Relaxed surfaces of Nb3Ru2O10 (P42/mnm)

Miller indices refer to the conventional cell with roughly a = 4.8 Å, c = 14.7 Å. A slab's termination, or an adsorbate's site, needn't be the most stable one. Unless it was free, the lattice is the bulk crystal's, which may come from another functional.

A (110) slab (18 Nb, 60 O and 12 Ru atoms, net moment 6 μB), relaxed in r2SCAN:
90
Lattice="6.8023 0 0 0 14.6365 0 0 0 24.4637" pbc="T T F"
O 0 2.931 7.416
O 0 11.705 7.416
O 0 5.878 7.48
O 0 8.759 7.48
O 0 0 7.642
Nb 0 7.318 8.57
O 2.088 1.4 8.679
O 4.714 1.4 8.679
Nb 0 1.614 8.679
O 2.153 7.318 8.668
O 4.649 7.318 8.668
Nb 0 13.022 8.679
O 2.088 13.236 8.679
O 4.714 13.236 8.679
Ru 3.401 3.031 8.811
O 1.956 4.458 8.756
O 4.846 4.458 8.756
O 1.956 10.179 8.756
O 4.846 10.179 8.756
Ru 3.401 11.606 8.811
Ru 0 4.368 8.861
Ru 0 10.269 8.861
Nb 3.401 5.705 8.993
Nb 3.401 8.932 8.993
Nb 3.401 0 9.084
O 0 2.842 10.239
O 0 5.908 10.24
O 0 8.728 10.24
O 0 11.794 10.239
O 0 0 10.265
O 3.401 2.901 10.742
O 3.401 11.735 10.742
O 3.401 5.81 10.847
O 3.401 8.827 10.847
O 3.401 0 10.938
Nb 0 0 12.232
O 1.432 1.423 12.232
O 5.37 1.423 12.232
Nb 3.401 1.707 12.232
Ru 0 2.933 12.232
Ru 3.401 4.281 12.232
O 1.421 4.382 12.232
O 5.381 4.382 12.232
Nb 0 5.665 12.232
O 1.416 7.318 12.232
Nb 3.401 7.318 12.232
O 5.386 7.318 12.232
Nb 0 8.972 12.232
O 1.421 10.255 12.232
O 5.381 10.255 12.232
Ru 3.401 10.355 12.232
Ru 0 11.703 12.232
Nb 3.401 12.929 12.232
O 1.432 13.213 12.232
O 5.37 13.213 12.232
O 3.401 0 13.526
O 3.401 5.81 13.617
O 3.401 8.827 13.617
O 3.401 2.901 13.722
O 3.401 11.735 13.722
O 0 0 14.198
O 0 2.842 14.225
O 0 5.908 14.223
O 0 8.728 14.223
O 0 11.794 14.225
Nb 3.401 0 15.38
Nb 3.401 5.705 15.47
Nb 3.401 8.932 15.47
Ru 0 4.368 15.602
Ru 0 10.269 15.602
Ru 3.401 3.031 15.653
O 1.956 4.458 15.708
O 4.846 4.458 15.708
O 1.956 10.179 15.708
O 4.846 10.179 15.708
Ru 3.401 11.606 15.653
O 2.088 1.4 15.784
O 4.714 1.4 15.784
Nb 0 1.614 15.785
O 2.153 7.318 15.796
O 4.649 7.318 15.796
Nb 0 13.022 15.785
O 2.088 13.236 15.784
O 4.714 13.236 15.784
Nb 0 7.318 15.894
O 0 0 16.822
O 0 2.931 17.048
O 0 5.878 16.984
O 0 8.759 16.984
O 0 11.705 17.048

A (100) slab (18 Nb, 60 O and 12 Ru atoms, net moment 6 μB), relaxed in r2SCAN:
90
Lattice="4.8099 0 0 0 14.6365 0 0 0 28.8423" pbc="T T F"
O 0.775 4.456 7.312
O 0.775 10.18 7.312
O 0.669 1.415 7.358
O 0.466 7.318 7.406
O 0.669 13.221 7.358
Nb 0.269 0 8.452
Ru 4.786 2.958 8.455
Nb 0.166 5.733 8.464
Nb 0.166 8.903 8.464
Ru 4.786 11.678 8.455
O 3.691 4.462 9.201
O 3.691 10.174 9.201
O 3.718 1.385 9.255
O 3.681 7.318 9.336
O 3.718 13.252 9.255
O 1.31 2.877 9.8
O 1.31 11.76 9.8
O 1.502 0 9.9
O 1.404 5.88 9.873
O 1.404 8.756 9.873
Nb 2.518 1.649 10.785
Ru 2.417 4.306 10.75
Ru 2.417 10.331 10.75
Nb 2.518 12.988 10.785
Nb 2.569 7.318 10.915
O 3.419 0 11.711
O 3.525 2.913 11.762
O 3.451 5.862 11.753
O 3.451 8.775 11.753
O 3.525 11.723 11.762
O 1.047 1.427 12.236
O 1.112 4.422 12.23
O 1.112 10.214 12.23
O 1.047 13.209 12.236
O 0.996 7.318 12.289
Nb 0.136 0 13.197
Ru 0.056 3.003 13.218
Ru 0.056 11.634 13.218
Nb 0.116 5.671 13.258
Nb 0.116 8.966 13.258
O 3.862 1.415 14.147
O 3.862 13.221 14.147
O 3.825 4.43 14.214
O 3.883 7.318 14.16
O 3.825 10.207 14.214
O 1.42 2.888 14.628
O 1.42 11.748 14.628
O 1.478 0 14.682
O 1.457 5.903 14.695
O 1.457 8.734 14.695
Nb 2.521 1.648 15.584
Ru 2.461 4.315 15.624
Nb 2.541 7.318 15.645
Ru 2.461 10.321 15.624
Nb 2.521 12.989 15.584
O 3.401 0 16.554
O 3.517 2.896 16.612
O 3.452 5.891 16.606
O 3.452 8.745 16.606
O 3.517 11.74 16.612
O 1.046 1.457 17.089
O 1.12 4.405 17.081
O 1.014 7.318 17.131
O 1.12 10.232 17.081
O 1.046 13.18 17.089
Nb 0.164 0 17.928
Ru 0.012 3.012 18.092
Nb 0.113 5.67 18.058
Nb 0.113 8.967 18.058
Ru 0.012 11.624 18.092
O 3.907 7.318 18.942
O 3.809 1.438 18.969
O 3.715 4.442 19.042
O 3.715 10.195 19.042
O 3.809 13.199 18.969
O 1.276 0 19.506
O 1.286 2.856 19.642
O 1.313 5.934 19.588
O 1.313 8.703 19.588
O 1.286 11.781 19.642
Nb 2.571 1.585 20.378
Ru 2.381 4.36 20.387
Nb 2.674 7.318 20.39
Ru 2.381 10.276 20.387
Nb 2.571 13.051 20.378
O 2.871 0 21.436
O 3.18 2.862 21.53
O 3.074 5.903 21.485
O 3.074 8.734 21.485
O 3.18 11.775 21.53

A (103) slab (18 Nb, 60 O and 12 Ru atoms, net moment 10 μB), relaxed in r2SCAN:
90
Lattice="4.8099 0 0 0 20.5535 0 0 0 25.0919" pbc="T T F"
O 1.301 6.544 7.384
O 0.715 10.461 7.411
O 3.647 0.325 7.5
O 3.625 7.949 7.93
Ru 4.781 1.889 8.009
O 1.006 3.566 8.022
O 1.397 13.979 8.094
O 3.464 18.154 8.264
Ru 1.467 11.994 8.389
Nb 4.8 9.188 8.577
O 3.489 5.096 8.717
Nb 2.33 6.613 8.745
Nb 2.638 19.838 8.661
O 1.322 0.887 8.823
O 3.842 15.522 8.899
O 3.195 12.674 9.421
Nb 4.669 17.151 9.438
O 1.01 18.789 9.42
O 3.664 2.397 9.531
O 1.453 8.422 9.468
Nb 0.017 4.02 9.552
Nb 2.384 14.414 9.577
O 3.817 10.004 9.955
O 0.985 5.756 10.106
Ru 0.031 11.757 10.211
O 1.449 16.167 10.196
O 3.443 20.223 10.281
Ru 2.347 1.368 10.506
O 3.467 7.315 10.774
O 0.923 13.565 10.823
O 1.378 3.138 10.871
O 3.801 17.502 11.03
Ru 2.422 9.032 11.162
O 1.398 10.831 11.33
Ru 0.035 19.276 11.323
O 3.84 4.555 11.485
O 1.009 0.472 11.613
O 3.342 14.836 11.599
Nb 4.747 6.354 11.799
O 1.058 7.971 12.101
O 3.86 12.119 12.144
O 3.371 1.828 12.246
Nb 2.372 16.545 12.193
O 1.369 18.202 12.249
Nb 2.405 3.523 12.546
Nb 0 13.8 12.546
O 1.439 5.218 12.846
O 3.441 9.398 12.843
Nb 2.438 11.055 12.899
O 0.949 15.48 12.948
O 3.752 19.628 12.991
Nb 0.062 0.692 13.293
O 3.801 6.574 13.479
O 1.468 12.764 13.493
O 0.97 2.491 13.607
Ru 4.775 8.324 13.768
O 3.412 16.768 13.761
Ru 2.387 18.568 13.93
O 1.009 10.097 14.062
O 3.432 3.908 14.221
O 3.887 14.034 14.269
O 1.343 20.284 14.318
Ru 2.463 5.678 14.586
O 1.367 7.377 14.811
O 3.361 11.432 14.896
Ru 4.779 15.842 14.881
O 3.825 1.29 14.986
O 0.993 17.595 15.136
Nb 4.793 3.026 15.54
Nb 2.426 13.185 15.515
O 1.146 4.649 15.561
O 3.357 19.178 15.624
O 3.8 8.81 15.672
Nb 0.141 10.448 15.654
O 1.615 14.925 15.671
O 0.968 12.078 16.193
Nb 2.48 0.433 16.347
O 3.488 6.159 16.269
O 1.321 1.95 16.375
Nb 2.172 7.762 16.431
Nb 0.01 18.411 16.515
Ru 3.343 15.605 16.702
O 1.346 9.446 16.828
O 3.413 13.62 16.998
O 3.804 3.48 17.07
Ru 0.029 5.157 17.083
O 1.185 19.651 17.162
O 1.163 6.721 17.591
O 3.509 0.502 17.708
O 4.095 17.138 17.681

A (102) slab (18 Nb, 60 O and 12 Ru atoms, net moment 10 μB), relaxed in r2SCAN:
90
Lattice="4.8099 0 0 0 17.5148 0 0 0 28.0245" pbc="T T F"
O 1.184 9.014 7.364
O 1.99 13.551 7.535
O 3.709 10.656 7.586
Nb 2.516 11.973 8.232
Nb 0.096 9.44 8.605
O 0.745 2.722 8.721
O 1.419 6.025 8.725
O 3.785 7.872 8.862
O 1.035 11.233 9.144
O 1.334 16.328 9.345
Ru 1.595 4.293 9.421
Ru 2.468 14.596 9.439
O 3.565 12.899 9.463
O 3.615 0.351 9.709
Nb 2.477 7.08 9.936
Nb 4.734 1.732 10.112
O 3.216 5.229 10.236
O 1.437 8.742 10.164
O 3.744 10.37 10.577
Ru 0.046 12.08 10.722
O 1.156 13.818 10.65
Nb 2.306 16.743 10.843
O 3.502 15.252 11.05
O 1.393 1.136 11.1
O 3.738 2.785 11.294
Ru 0.011 4.515 11.287
O 0.963 6.362 11.362
O 3.347 7.733 11.686
Nb 2.491 9.619 11.823
O 1.343 11.192 11.825
Nb 0.105 14.276 12.201
O 3.777 12.719 12.285
O 0.98 16.17 12.252
O 3.463 0.24 12.554
O 1.343 3.791 12.566
Ru 2.415 2.03 12.673
Nb 0.08 6.877 12.942
O 3.782 5.263 13.048
O 0.966 8.657 12.991
O 3.465 10.134 13.406
Ru 2.414 11.849 13.388
O 1.42 13.648 13.501
O 1.114 1.143 13.822
O 3.844 15.19 13.806
Nb 4.747 17.107 13.866
O 3.519 2.674 14.202
Nb 2.342 4.225 14.159
O 1.439 6.142 14.218
O 3.825 7.684 14.523
Ru 0.009 9.483 14.637
O 1.06 11.198 14.618
O 3.371 12.675 15.034
O 1.377 16.068 14.977
Nb 2.485 14.454 15.083
Ru 0.01 1.786 15.351
O 3.748 0.026 15.459
O 1.058 3.576 15.47
O 1.372 8.612 15.739
O 3.385 5.161 15.772
Nb 2.51 7.056 15.823
O 3.748 10.14 16.199
Nb 0.086 11.713 16.201
O 0.942 13.599 16.339
O 1.333 1.032 16.73
O 3.368 14.97 16.662
Ru 2.416 16.816 16.738
O 3.798 2.681 16.924
O 1.097 6.08 16.975
Nb 4.711 4.588 17.181
Ru 2.451 9.251 17.302
O 3.561 7.514 17.374
O 1.339 10.962 17.447
O 0.811 16.103 17.789
Nb 2.329 2.085 17.912
O 3.842 12.59 17.86
Nb 0.072 14.252 18.088
O 1.21 3.466 18.316
Ru 0.063 6.736 18.585
O 1.16 8.433 18.562
Ru 4 17.039 18.604
O 3.739 5.004 18.679
O 3.439 10.099 18.88
O 1.38 13.459 19.162
O 3.15 1.095 19.304
O 3.824 15.307 19.3
Nb 2.501 11.891 19.419
Nb 0.111 9.359 19.793
O 1.304 10.675 20.438
O 4.395 7.78 20.49
O 3.589 12.318 20.66
